Tetragonal In2At3 from first principles

In2At3 was built from Tl2At3 (I41/amd; itself a constructed crystal) by replacing Tl by In.

Structure relaxed by PBEsol in our DFT code. Relaxed separately: the hybrid HSE06 (our DFT code), the machine-learned potential PET-MAD-S 1.6 and r2SCAN (VASP).

Computing times, on virtual CPUs of a shared AMD EPYC server
Method | k-points | One run
PBEsol (our DFT code) | 5×5×5 | 49 s on 2 CPUs
MVS (VASP) | 5×5×5 | not given
r2SCAN (VASP) | 5×5×5 | not given
HSE03 (VASP) | 6×6×6 | not given
HSE06 (our DFT code) | 5×5×5 | 2.1 min on 16 CPUs
PET-MAD-S 1.6 | n/a | under 1 s on 1 CPU
One run is the wall time to compute the 10-atom cell from scratch, at fixed geometry with those k-points, plus any analysis of its bands, orbitals and charges, which differs between methods. HSE03 (VASP) takes its exact exchange from every second k-point along each axis.

PBEsol: This metal's shear constants change too much with the k-mesh or smearing to give. Spin-orbit coupling splits the 6p bands of At by 2 eV or more, so the gaps, masses and densities of states of a method without it are rough. HSE06 tends to make a metal's bands too wide and its moments too large, so a GGA is often nearer to measurement. The density of states is a broadened average over interpolated bands, and can be 20% or more from the value at the Fermi level itself. A review of the runs doubts the density of states, as the k-mesh, or the interpolation on it, may be too coarse. A review of the runs doubts the density of states, as the k-points may have missed a band edge, or a crossing of bands.

{"space_group": "I41/amd (No. 141, origin choice 1)", "abc_angstrom": [6.618, 6.618, 17.548], "angles": [90, 90, 90], "sites": [["In", "8e", 0, 0, 0.303], ["At", "4b", 0, 0, 0.5], ["At", "8c", 0, 0.25, 0.125]]}

Property | PBEsol | HSE06 | PET-MAD-S 1.6 | r2SCAN
Formation energy (eV/atom) | −0.397 | −0.615 | −0.509 | −0.547
Volume per atom (Å³) | 38.43 | 41.65 | 41.76 | 41.67
Bulk modulus (GPa) | 22 | n/a | n/a | 18
Density of states at E_F (states/eV per atom) | 0.18 | 0.13 | n/a | 0.17
Highest phonon at Γ (cm⁻¹) | 111 | n/a | 113 | 97

It has no band gap in PBEsol, and the states at the Fermi level are mainly At p. It has none in HSE03 or HSE06 either. With 6×6×6 k-points in place of 5×5×5, PBEsol gives a density of states at E_F of 0.11 states/eV per atom.

At 0 K, PET-MAD-S 1.6 finds almost no stiffness against one strain.